Relaxed surfaces of Cs2HgSnS4 (Pbca)

Miller indices refer to the conventional cell with roughly a = 19.0 Å, b = 7.3 Å, c = 15.6 Å. A slab's termination, or an adsorbate's site, needn't be the most stable one. Unless it was free, the lattice is the bulk crystal's, which may come from another functional.

A (211) slab (32 Cs, 16 Hg, 64 S and 16 Sn atoms), relaxed in r2SCAN+rVV10 with the first 76 atoms held:
128
Lattice="17.2031 0 0 6.3611 23.0795 0 0 0 31.7322" pbc="T T F"
Hg 13.743 10.576 12.931
S 11.404 10.954 12.908
S 5.323 13.8 12.916
S 13.879 13.744 12.995
Hg 8.211 21.747 12.956
Cs 10.671 2.69 13.072
S 15.997 9.951 13.115
S 18.231 22.337 13.129
Cs 1.957 2.552 13.266
Cs 18.886 18.435 13.293
S 5.88 9.391 13.596
Cs 17.295 13.149 13.636
Cs 16.715 6.617 13.685
S 21.197 20.934 13.899
Cs 15.124 1.331 14.028
Cs 9.74 17.774 14.224
S 10.029 21.25 14.353
Cs 7.569 5.956 14.616
Cs 8.15 12.488 14.567
S 18.984 9.713 14.657
Cs 5.979 0.67 14.96
Cs 5.705 16.553 14.986
S 8.868 9.154 15.138
S 12.994 19.847 15.124
Cs 14.193 16.415 15.18
S 2.339 5.305 15.336
S 10.986 5.36 15.258
S 13.461 8.15 15.345
Hg 11.121 8.529 15.322
Hg 5.812 20.437 15.297
Hg 15.333 19.95 15.488
S 17.681 16.017 15.603
Sn 17.925 22.339 15.602
S 9.396 0.261 15.734
S 0.748 0.206 15.812
S 14.925 4.36 15.768
Hg 3.44 8.508 15.845
Cs 4.115 12.172 15.972
S 17.587 19.983 16.14
Sn 13.154 5.816 16.16
Cs 12.603 12.034 16.166
Sn 8.842 21.754 16.425
Sn 17.613 10.008 16.716
S 16.091 11.767 16.682
S 13.334 0.11 16.847
S 5.258 7.353 16.775
S 7.471 19.713 16.826
S 16.426 7.887 16.924
S 8.35 15.13 16.852
S 20.575 18.606 16.873
S 5.594 3.473 17.017
Sn 4.071 5.232 16.983
Sn 19.203 16.565 17.274
Cs 9.081 3.206 17.533
Sn 8.53 9.424 17.539
S 10.458 18.337 17.559
Cs 17.569 3.068 17.727
Hg 18.244 6.732 17.854
S 6.759 10.88 17.931
S 20.936 15.034 17.887
S 12.288 14.979 17.965
Sn 10.12 15.981 18.097
S 10.364 22.303 18.096
Hg 12.712 18.369 18.211
Hg 10.563 6.711 18.377
S 8.223 7.09 18.354
S 10.698 9.88 18.441
S 19.345 9.935 18.363
Hg 5.03 17.882 18.402
Cs 13.852 21.904 18.519
S 12.816 6.086 18.561
S 15.051 18.472 18.575
Cs 15.705 14.57 18.739
Cs 22.34 21.767 18.713
S 2.7 5.526 19.042
S 18.016 17.069 19.346
Cs 19.662 10.624 8.424
Cs 20.548 17.129 8.606
S 4.789 13.769 9.158
S 12.062 13.116 9.641
Hg 14.278 12.216 9.749
S 16.67 11.998 9.831
Cs 10.847 9.341 9.861
S 14.099 9.385 9.948
S 5.302 9.488 9.909
Hg 6.368 12.228 10.103
S 20.984 20.017 10.112
S 18.016 8.143 10.318
Cs 13.903 16.348 10.618
Sn 16.326 9.717 10.702
Cs 7.477 15.933 10.813
S 8.293 11.266 11.13
Sn 20.764 13.954 11.322
S 19.215 15.67 11.273
S 8.342 7.178 11.428
Sn 7.112 9.138 11.447
S 11.614 18.778 11.515
S 19.596 11.831 11.575
S 6.534 22.674 11.564
Sn 22.44 20.53 11.813
Cs 3.525 7.248 11.974
S 13.632 22.268 12.043
Sn 11.74 13.257 12.069
Hg 4.25 10.73 12.502
S 15.512 19.027 12.543
S 10.005 14.704 12.631
S 6.963 19.047 12.568
Sn 13.283 19.895 12.642
Hg 15.924 22.047 12.642
Cs 18.418 20.484 19.438
Cs 6.611 14.075 19.66
S 6.917 17.358 19.694
Cs 4.104 2.139 19.769
Cs 4.975 8.605 19.831
Cs 19.273 13.111 20.074
Cs 11.1 12.634 20.323
S 9.843 15.909 20.567
Cs 9.212 19.6 20.686
Hg 19.912 16.793 20.78
S 12.417 19.348 20.949
S 21.203 19.27 20.894
Hg 12.149 16.389 21.05
Sn 14.713 18.682 21.048
S 14.446 16.32 21.717
Sn 5.741 17.858 21.836
S 16.185 20.211 21.909
S 4.381 15.787 22.158
S 7.219 18.611 23.393

A (211) slab (48 Cs, 24 Hg, 96 S and 24 Sn atoms), relaxed in r2SCAN+rVV10 with the first 84 atoms held:
192
Lattice="17.2031 0 0 6.3611 23.0795 0 0 0 37.1785" pbc="T T F"
S 8.868 9.154 15.138
S 12.994 19.847 15.124
Cs 14.193 16.415 15.18
S 2.339 5.305 15.336
S 10.986 5.36 15.258
S 13.461 8.15 15.345
Hg 11.121 8.529 15.322
Hg 5.812 20.437 15.297
Hg 15.333 19.95 15.488
S 17.681 16.017 15.603
Sn 17.925 22.339 15.602
S 9.396 0.261 15.734
S 0.748 0.206 15.812
S 14.925 4.36 15.768
Hg 3.44 8.508 15.845
Cs 4.115 12.172 15.972
S 17.587 19.983 16.14
Sn 13.154 5.816 16.16
Cs 12.603 12.034 16.166
Sn 8.842 21.754 16.425
Sn 17.613 10.008 16.716
S 16.091 11.767 16.682
S 13.334 0.11 16.847
S 5.258 7.353 16.775
S 7.471 19.713 16.826
S 16.426 7.887 16.924
S 8.35 15.13 16.852
S 20.575 18.606 16.873
S 5.594 3.473 17.017
Sn 4.071 5.232 16.983
Sn 19.203 16.565 17.274
Cs 9.081 3.206 17.533
Sn 8.53 9.424 17.539
S 10.458 18.337 17.559
Cs 17.569 3.068 17.727
Hg 18.244 6.732 17.854
S 6.759 10.88 17.931
S 20.936 15.034 17.887
S 12.288 14.979 17.965
Sn 10.12 15.981 18.097
S 10.364 22.303 18.096
Hg 12.712 18.369 18.211
Hg 10.563 6.711 18.377
S 8.223 7.09 18.354
S 10.698 9.88 18.441
S 19.345 9.935 18.363
Hg 5.03 17.882 18.402
Cs 13.852 21.904 18.519
S 12.816 6.086 18.561
S 15.051 18.472 18.575
Cs 15.705 14.57 18.739
Cs 22.34 21.767 18.713
S 2.7 5.526 19.042
Cs 13.534 2.752 19.132
Cs 14.115 9.284 19.083
S 18.016 17.069 19.346
Cs 18.305 20.545 19.475
Cs 6.56 13.909 19.671
S 6.848 17.386 19.8
Cs 4.969 8.623 20.014
Cs 4.389 2.091 20.063
S 15.804 5.849 20.103
Cs 19.727 12.688 20.433
Cs 9.16 19.885 20.406
S 5.687 5.289 20.584
Cs 11.013 12.55 20.627
S 9.814 15.982 20.57
S 7.805 1.496 20.704
Hg 19.834 16.572 20.743
S 16.361 1.44 20.783
S 10.28 4.286 20.791
Hg 7.941 4.664 20.768
Hg 12.153 16.085 20.935
S 14.5 12.152 21.049
Sn 14.744 18.474 21.048
S 11.744 0.495 21.214
S 12.576 19.476 21.18
Hg 17.462 4.643 21.291
S 21.132 19.42 21.259
Cs 18.137 8.307 21.418
Sn 9.973 1.951 21.606
Cs 9.422 8.169 21.612
S 14.407 16.118 21.586
Sn 5.662 17.89 21.871
Cs 19.967 16.799 8.344
Cs 19.476 10.646 8.516
S 4.406 13.752 9.143
S 11.871 13.078 9.615
S 16.463 12.021 9.84
Hg 14.097 12.274 9.776
Cs 10.651 9.486 9.859
S 5.035 9.508 10.035
Hg 6.094 12.359 10.11
S 13.913 9.368 10.24
S 21.311 19.004 10.271
S 17.854 8.218 10.438
Cs 13.626 16.408 10.531
Cs 6.951 16.21 10.706
Sn 16.19 9.795 10.865
S 8.057 11.408 11.039
S 18.737 15.589 11.153
Sn 20.42 14.001 11.334
S 6.464 22.278 11.311
S 8.231 7.376 11.468
Sn 6.918 9.278 11.493
S 11.54 18.969 11.474
S 19.317 11.862 11.693
Sn 22.529 20.163 11.854
Sn 11.475 13.329 12.035
S 13.663 22.318 12.089
Cs 3.369 7.243 12.17
S 9.67 14.767 12.354
Hg 4.037 10.809 12.541
S 15.454 18.972 12.539
Sn 13.28 19.94 12.621
Hg 15.946 22.149 12.674
Hg 13.495 10.477 12.839
Hg 8.186 21.62 12.809
S 5.046 13.978 12.859
S 7.113 18.935 12.864
S 11.162 11.057 12.97
S 13.564 13.935 12.989
Cs 18.772 18.425 13.119
S 18.27 22.35 13.138
S 15.835 10.161 13.256
Cs 11.146 2.664 13.379
Cs 16.89 13.415 13.489
Cs 16.524 6.83 13.668
S 5.763 9.628 13.683
S 21.198 20.793 13.838
Cs 15.214 1.063 13.997
Cs 3.007 2.15 14.186
Cs 9.932 17.708 14.228
S 10.026 21.442 14.287
Cs 8.047 12.495 14.438
Cs 7.643 6.103 14.636
S 18.953 9.657 14.655
Cs 5.722 16.524 15.067
Cs 6.202 0.305 15.246
S 2.106 3.461 22.139
Sn 14.543 6.152 22.251
S 17.371 14.677 22.276
S 21.471 15.884 22.299
S 16.433 19.443 22.342
Sn 0.915 1.349 22.374
S 13.33 8.139 22.365
S 5.092 11 22.515
S 8.793 22.679 22.488
S 13.341 4.072 22.644
Sn 16.037 12.646 22.735
Cs 20.707 22.513 22.911
Sn 5.433 5.462 23.016
S 7.097 14.433 22.96
Cs 14.217 22.013 23.126
S 17.773 11.081 23.217
S 8.963 11.092 23.298
Hg 9.396 14.407 23.528
Hg 15.247 3.057 23.587
S 3.827 7.065 23.64
Sn 6.819 12.124 23.622
S 7.099 18.498 23.614
S 7.717 5.774 23.654
S 11.778 14.461 23.743
S 16.402 5.998 23.787
S 5.062 3.2 23.891
Hg 19.059 14.065 23.866
S 9.619 1.97 24.031
Hg 7.428 2.862 23.95
Cs 12.198 11.031 24.041
Cs 10.694 17.859 24.092
Cs 19.046 17.904 24.054
S 16.895 1.612 24.545
Cs 15.258 16.441 24.834
S 14.905 12.917 24.909
Cs 15.537 9.144 25.022
Cs 6.831 8.657 25.11
S 3.744 13.495 25.153
Cs 7.381 21.424 25.224
Cs 1.971 4.574 25.292
Cs 3.124 10.243 25.291
Cs 5.993 15.874 26.047
S 6.647 12.063 26.086
S 9.184 15.388 26.187
Hg 16.83 12.761 26.308
Sn 11.485 14.764 26.258
S 18.013 15.387 26.261
Hg 8.969 12.428 26.49
S 12.814 16.473 27.019
S 11.289 12.468 27.088
Sn 19.805 14.118 27.294
S 18.526 12.05 27.799
S 21.246 15.036 28.793

A (011) slab (32 Cs, 16 Hg, 64 S and 16 Sn atoms), relaxed in r2SCAN+rVV10 with the first 68 atoms held:
128
Lattice="17.2031 0 0 0 18.8219 0 0 0 32.3973" pbc="T T F"
Cs 16.715 16.173 12.529
Hg 11.121 18.679 12.757
Sn 0.409 1.87 13.038
Hg 12.153 9.268 12.962
S 13.461 18.384 12.995
Hg 3.44 0.143 13.196
Cs 6.56 6.762 13.19
S 6.759 3.285 13.524
S 14.407 9.671 13.474
S 7.184 12.696 13.727
Cs 7.569 16.173 13.671
Sn 8.53 1.87 14.047
S 4.29 9.849 14.19
Cs 10.671 12.615 14.302
S 16.426 0.26 14.436
S 2.142 2.764 14.423
S 10.698 2.764 14.52
Cs 2.524 6.207 14.518
Cs 1.957 12.615 14.54
S 10.986 16.058 14.539
S 2.339 16.058 14.635
S 5.258 18.561 14.623
Cs 11.013 6.207 14.756
S 0.191 8.973 14.868
Sn 13.154 16.951 15.011
S 14.5 6.126 15.332
Cs 14.115 2.649 15.387
S 14.925 15.537 15.534
S 7.277 9.15 15.584
Cs 15.124 12.06 15.868
Hg 1.041 18.679 15.863
Sn 4.071 16.951 16.02
S 8.223 0.438 16.063
Hg 9.531 9.554 16.097
Hg 10.563 0.143 16.301
S 11.87 9.849 16.334
Sn 16.022 7.541 16.377
Cs 4.969 2.649 16.529
Hg 1.85 9.268 16.535
S 12.816 18.561 16.813
S 5.169 6.126 16.864
Cs 5.979 12.06 17.01
S 5.594 15.537 17.066
Sn 6.94 7.541 17.386
S 2.7 18.384 17.529
Cs 9.081 15.618 17.641
S 0.552 6.647 17.762
S 14.836 9.15 17.775
Cs 0.934 3.204 17.857
S 9.108 6.647 17.859
S 9.396 12.175 17.878
Cs 0.366 15.618 17.879
S 3.668 9.671 17.962
S 0.748 12.175 17.974
Cs 9.422 3.204 18.095
S 15.804 0.438 18.207
Sn 11.564 11.281 18.35
S 12.91 3.285 18.671
Cs 12.524 6.762 18.726
S 5.687 0.26 18.923
S 13.334 12.696 18.873
Hg 16.654 9.554 19.202
Cs 13.534 16.173 19.207
S 6.633 8.973 19.402
Sn 2.481 11.281 19.359
Hg 7.941 18.679 19.436
Hg 8.972 9.268 19.64
Cs 3.379 6.762 19.868
S 3.285 8.903 8.203
S 0.321 6.301 8.547
S 10.455 8.903 8.831
Cs 1.009 11.569 9.202
Hg 12.695 9.432 9.304
S 15.013 9.856 9.593
Cs 1.555 3.49 9.698
Sn 2.015 7.388 9.67
Hg 4.989 9.314 9.746
Cs 6.001 3.92 10.261
S 8.589 5.818 10.574
Sn 10.178 7.525 10.798
Cs 11.137 3.519 11.046
S 3.553 6.197 11.063
S 0.836 8.944 11.204
S 6.805 9.74 11.154
S 12.332 11.882 11.304
S 12.305 6.655 11.425
S 3.793 12.237 11.432
S 1.765 0.347 11.537
Sn 14.599 11.209 11.582
Cs 13.103 15.016 11.58
Cs 15.575 6.669 11.762
Cs 4.247 15.446 11.849
S 16.102 3.157 11.866
S 16.208 12.908 11.964
S 8.895 0.344 12.126
Hg 2.638 9.482 12.56
Sn 5.652 11.288 12.629
S 9.788 8.949 12.806
S 10.306 18.36 19.591
Hg 0.253 0.071 19.837
Sn 14.442 1.878 19.768
S 11.198 9.755 20.272
S 3.886 3.498 20.434
Cs 15.847 6.035 20.548
S 3.992 12.568 20.531
Cs 4.519 16.08 20.636
Sn 5.494 1.798 20.815
Cs 6.991 5.605 20.818
S 1.126 9.758 20.861
S 16.3 2.826 20.965
S 7.789 16.066 20.972
S 7.762 2.471 21.094
S 13.289 0.329 21.243
S 2.055 18.355 21.193
S 16.541 15.608 21.334
Cs 8.957 12.929 21.351
Sn 9.916 16.936 21.6
S 11.505 15.229 21.823
Cs 14.092 13.331 22.137
Cs 1.336 12.901 22.699
Sn 0.875 16.799 22.728
Hg 15.105 18.725 22.651
S 5.081 0.445 22.804
Hg 7.399 0.022 23.093
Cs 1.881 2.158 23.195
S 9.639 18.314 23.566
S 2.569 15.712 23.85
S 16.808 18.314 24.194
